Relaxed point defects in WC (P-6m2)

Each is one defect in a periodic cell, named by the atoms that it adds and removes. Nearby atoms may have rearranged, and its site needn't be the most stable one. Unless it was free, the lattice is the bulk crystal's, which may come from another functional.

Lu in place of one W atom (C32LuW31), relaxed in r2SCAN:
64
Lattice="-7.2811 2.5223 -5.6716 1.4562 7.5668 -5.6716 7.2811 -2.5223 -5.6716" pbc="T T T"
C 2.973 6.692 -15.52
C 1.458 4.215 -12.755
C 4.358 4.2 -12.762
C 0.001 6.726 -12.757
C 2.918 6.726 -12.758
W -1.462 2.548 -11.343
W 1.461 2.549 -11.343
W 2.909 5.046 -11.343
W 5.798 5.036 -11.343
W 0.001 5.05 -11.343
W -4.349 7.549 -11.343
W -1.451 7.565 -11.343
C 2.907 1.679 -9.931
C -1.462 4.214 -9.925
C 1.458 4.215 -9.931
C 4.358 4.2 -9.925
C 7.219 4.168 -9.852
C -2.906 6.716 -9.925
C 0.001 6.726 -9.929
C 2.918 6.726 -9.928
C 0.001 1.751 -9.849
W 0.002 0.001 -8.498
W 2.92 -0.008 -8.504
W 5.829 0.008 -8.509
W -1.452 2.531 -8.505
W 1.453 2.533 -8.504
W 4.363 2.519 -8.506
W 7.269 2.526 -8.506
W -2.918 5.041 -8.508
W -0.012 5.048 -8.509
W 2.922 5.044 -8.509
W 5.822 5.032 -8.506
W -4.359 7.567 -8.505
W -1.459 7.554 -8.509
C -0.062 6.69 -7.163
C 2.973 6.692 -7.166
C 4.371 -0.842 -7.08
C -2.902 1.678 -7.083
C 0.003 1.686 -7.087
C 2.914 1.682 -7.086
C 5.819 1.692 -7.09
C -4.374 4.201 -7.084
C -1.464 4.197 -7.09
C 1.456 4.206 -7.08
C 4.375 4.194 -7.09
W 0.002 0.001 -5.672
W 2.914 0.002 -5.672
W -4.343 2.512 -5.672
W -1.456 2.519 -5.672
W 1.459 2.523 -5.672
W 4.369 2.522 -5.672
W -2.919 5.04 -5.672
W -0.02 5.025 -5.672
Lu 1.454 7.566 -5.672
C 4.371 -0.842 -4.263
C -2.902 1.678 -4.26
C 0.003 1.686 -4.257
C 2.914 1.682 -4.257
C -1.464 4.197 -4.253
C 1.456 4.206 -4.263
W 0.002 0.001 -2.845
W 2.92 -0.008 -2.839
W 1.453 2.533 -2.839
C 0.001 1.751 -1.494
